Relaxed structures from a DFT study of SiMeCl3 adsorbed on bare anatase TiO2(101)

They can include metastable forms and reference structures, such as a clean host or a free molecule. Learned potentials proposed many of the starting structures, and made any amorphous part.

A slab (CCl3H3O96SiTi48), relaxed in r2SCAN+rVV10 with the first 36 atoms held:
152
Lattice="11.3252 0 0 0 10.2475 0 0 0 34" pbc="T T F"
O 3.773 1.525 5
O 7.548 1.525 5
O 11.323 1.525 5
O 1.885 6.649 5
O 5.661 6.649 5
O 9.436 6.649 5
O 1.886 3.627 5.66
O 5.661 3.627 5.66
O 9.436 3.627 5.66
O 3.773 8.751 5.66
O 7.548 8.751 5.66
O 11.323 8.751 5.66
Ti 3.774 3.12 5.878
Ti 7.549 3.12 5.878
Ti 11.324 3.12 5.878
Ti 1.886 8.243 5.878
Ti 5.661 8.243 5.878
Ti 9.436 8.243 5.878
Ti 3.773 0.345 6.408
Ti 7.548 0.345 6.408
Ti 11.323 0.345 6.408
O 3.773 5.083 6.402
O 7.548 5.083 6.402
O 11.323 5.083 6.402
Ti 1.885 5.469 6.408
Ti 5.66 5.469 6.408
Ti 9.435 5.469 6.408
O 1.886 10.207 6.402
O 5.661 10.207 6.402
O 9.436 10.207 6.402
O 3.773 2.171 7.378
O 7.549 2.171 7.378
O 11.324 2.171 7.378
O 1.886 7.295 7.378
O 5.661 7.295 7.378
O 9.436 7.295 7.378
O 3.773 10.165 8.45
O 1.886 5.038 8.453
O 5.661 5.038 8.453
O 9.436 5.039 8.452
O 7.549 10.165 8.45
O 11.323 10.165 8.45
Ti 3.773 1.671 9.32
Ti 7.548 1.67 9.321
Ti 11.323 1.67 9.321
Ti 1.885 6.79 9.322
Ti 5.662 6.79 9.322
Ti 9.436 6.792 9.322
O 1.886 2.07 9.371
O 5.661 2.07 9.37
O 9.436 2.071 9.371
O 3.773 7.191 9.371
O 7.548 7.191 9.371
O 11.323 7.191 9.371
O 3.773 3.564 9.947
O 7.548 3.564 9.948
O 11.323 3.564 9.948
O 1.885 8.688 9.938
O 5.661 8.688 9.938
O 9.436 8.688 9.94
Ti 1.885 3.95 9.996
Ti 5.661 3.95 9.996
Ti 9.436 3.951 9.994
Ti 3.773 9.072 9.986
Ti 7.548 9.074 9.988
Ti 11.324 9.074 9.988
O -0.001 0.609 10.843
O 3.773 0.61 10.844
O 7.547 0.609 10.843
O 1.884 5.73 10.846
O 5.662 5.73 10.846
O 9.436 5.732 10.846
O 3.773 8.651 11.95
O 1.888 3.523 11.969
O 5.658 3.523 11.969
O 9.436 3.527 11.964
O 7.548 8.652 11.956
O 11.323 8.652 11.956
Ti 3.773 0.193 12.803
Ti 7.548 0.189 12.81
Ti 11.323 0.189 12.81
Ti 1.884 5.304 12.816
Ti 5.662 5.304 12.816
Ti 9.436 5.309 12.817
O 1.886 0.576 12.862
O 5.66 0.576 12.862
O 9.436 0.576 12.858
O 3.773 5.692 12.857
O 7.548 5.693 12.863
O 11.323 5.693 12.863
O 7.549 2.067 13.439
O 11.322 2.067 13.44
O 1.885 7.19 13.428
O 5.661 7.19 13.429
O 9.436 7.19 13.433
O 3.773 2.062 13.46
Ti 1.884 2.466 13.502
Ti 5.662 2.466 13.502
Ti 9.436 2.468 13.489
Ti 3.773 7.585 13.467
Ti 7.548 7.592 13.479
Ti 11.324 7.592 13.479
O 3.773 9.34 14.336
O 7.551 9.345 14.346
O 11.32 9.345 14.346
O 1.887 4.225 14.358
O 5.659 4.225 14.358
O 9.436 4.223 14.357
O 5.688 1.976 15.45
O 9.435 1.973 15.436
O -0.001 7.096 15.428
O 3.773 7.093 15.416
O 7.547 7.096 15.428
O 1.859 1.976 15.45
Ti 3.773 8.941 16.35
Ti 1.888 3.802 16.403
Ti 5.659 3.802 16.403
Ti 9.435 3.803 16.402
O 3.773 4.198 16.393
O 7.548 4.195 16.402
O 11.323 4.195 16.402
Ti -0.001 8.929 16.387
Ti 7.547 8.929 16.388
O 1.881 9.323 16.367
O 5.665 9.323 16.366
O 9.435 9.319 16.377
Ti 9.435 1.022 16.935
Ti 0 6.153 16.929
Ti 3.773 6.163 16.925
Ti 7.546 6.153 16.93
Ti 1.884 1.024 16.959
Ti 5.662 1.024 16.959
O 3.773 0.539 17.078
O 7.554 0.514 17.172
O 11.317 0.515 17.171
O 9.435 5.648 17.158
O 1.887 5.652 17.158
O 5.659 5.652 17.159
O 1.896 2.637 17.819
O 5.649 2.636 17.819
O 9.435 2.626 17.811
O -0.001 7.756 17.802
O 3.773 7.773 17.782
O 7.546 7.756 17.802
Cl 2.054 10.02 19.708
Cl 5.478 10.011 19.708
Si 3.765 9.581 20.758
Cl 3.759 7.59 21.16
H 3.771 1.388 22.06
C 3.768 0.325 22.303
H 2.879 0.099 22.893
H 4.655 0.094 22.894

A slab (CCl3H3O96SiTi48), relaxed in r2SCAN+rVV10 with the first 36 atoms held:
152
Lattice="11.3252 0 0 0 10.2475 0 0 0 34" pbc="T T F"
O 3.773 1.525 5
O 7.548 1.525 5
O 11.323 1.525 5
O 1.885 6.649 5
O 5.661 6.649 5
O 9.436 6.649 5
O 1.886 3.627 5.66
O 5.661 3.627 5.66
O 9.436 3.627 5.66
O 3.773 8.751 5.66
O 7.548 8.751 5.66
O 11.323 8.751 5.66
Ti 3.774 3.12 5.878
Ti 7.549 3.12 5.878
Ti 11.324 3.12 5.878
Ti 1.886 8.243 5.878
Ti 5.661 8.243 5.878
Ti 9.436 8.243 5.878
Ti 3.773 0.345 6.408
Ti 7.548 0.345 6.408
Ti 11.323 0.345 6.408
O 3.773 5.083 6.402
O 7.548 5.083 6.402
O 11.323 5.083 6.402
Ti 1.885 5.469 6.408
Ti 5.66 5.469 6.408
Ti 9.435 5.469 6.408
O 1.886 10.207 6.402
O 5.661 10.207 6.402
O 9.436 10.207 6.402
O 3.773 2.171 7.378
O 7.549 2.171 7.378
O 11.324 2.171 7.378
O 1.886 7.295 7.378
O 5.661 7.295 7.378
O 9.436 7.295 7.378
O 3.773 10.165 8.449
O 1.884 5.042 8.45
O 5.663 5.042 8.45
O 9.436 5.036 8.461
O 7.548 10.165 8.457
O 11.324 10.165 8.457
Ti 0.001 1.665 9.32
Ti 3.773 1.673 9.319
Ti 7.546 1.665 9.32
Ti 1.885 6.798 9.319
Ti 5.661 6.798 9.319
Ti 9.436 6.787 9.304
O 1.885 2.072 9.37
O 5.662 2.072 9.37
O 9.436 2.071 9.37
O 3.773 7.197 9.368
O 7.552 7.193 9.375
O 11.32 7.193 9.375
O 3.773 3.566 9.948
O 7.55 3.565 9.948
O 11.322 3.565 9.948
O 1.883 8.691 9.944
O 5.663 8.691 9.944
O 9.436 8.688 9.942
Ti 9.436 3.929 10.016
Ti 1.884 3.953 9.993
Ti 5.663 3.953 9.993
Ti 3.773 9.077 9.99
Ti 7.553 9.073 10.008
Ti 11.319 9.073 10.008
O 3.774 0.615 10.838
O 1.886 5.74 10.839
O 5.661 5.74 10.839
O 9.436 5.729 10.847
O 7.56 0.618 10.851
O 11.312 0.618 10.851
O 1.868 3.541 11.958
O 5.679 3.541 11.958
O 9.436 3.517 12.005
O 3.773 8.668 11.956
O 7.556 8.665 11.97
O 11.316 8.665 11.97
Ti 0.004 0.202 12.814
Ti 3.773 0.208 12.806
Ti 7.543 0.202 12.814
Ti 1.887 5.334 12.805
Ti 5.66 5.334 12.805
Ti 9.436 5.328 12.754
O 1.882 0.597 12.854
O 5.665 0.597 12.854
O 9.436 0.601 12.899
O 3.773 5.718 12.852
O 7.554 5.715 12.86
O 11.318 5.715 12.859
O 3.774 2.093 13.402
O 1.886 7.209 13.428
O 5.661 7.209 13.428
O 7.55 2.074 13.497
O 11.322 2.074 13.497
Ti 1.888 2.49 13.488
Ti 5.659 2.49 13.489
O 9.436 7.203 13.451
Ti 3.773 7.613 13.485
Ti 7.553 7.598 13.511
Ti 11.319 7.598 13.511
Ti 9.436 2.442 13.589
O 1.888 4.254 14.34
O 5.659 4.254 14.34
O 0.001 9.37 14.347
O 3.773 9.375 14.34
O 7.546 9.37 14.347
O 9.436 4.272 14.353
O 1.952 2.022 15.426
O 5.596 2.022 15.426
O 3.773 7.135 15.429
O 0.029 7.144 15.451
O 7.518 7.144 15.451
O 9.436 2.089 15.613
Ti 9.436 3.907 16.215
Ti 1.881 3.858 16.38
Ti 5.666 3.859 16.38
O 3.774 4.242 16.374
O 0 4.255 16.351
O 7.547 4.255 16.351
Ti 0.042 8.981 16.367
Ti 3.774 8.954 16.397
Ti 7.506 8.981 16.367
O 1.9 9.354 16.366
O 5.647 9.354 16.366
O 9.436 9.447 16.372
Ti 1.909 1.084 16.931
Ti 5.639 1.084 16.931
Ti 3.773 6.183 16.931
O 9.436 5.744 17.035
Ti 0 6.206 16.994
Ti 7.547 6.206 16.995
O 0.044 0.602 17.077
O 7.503 0.601 17.078
O 3.774 0.544 17.191
Ti 9.436 0.904 17.185
O 1.896 5.691 17.154
O 5.651 5.691 17.154
O 1.871 2.686 17.797
O 5.676 2.686 17.797
O 0.003 7.845 17.798
O 3.774 7.791 17.805
O 7.544 7.845 17.798
O 9.436 2.933 18.026
Cl 9.437 0.164 19.341
Si 9.437 3.718 19.438
Cl 7.77 4.985 19.517
Cl 11.105 4.984 19.518
C 9.436 2.843 21.046
H 8.553 2.214 21.148
H 10.321 2.217 21.151
H 9.434 3.603 21.831
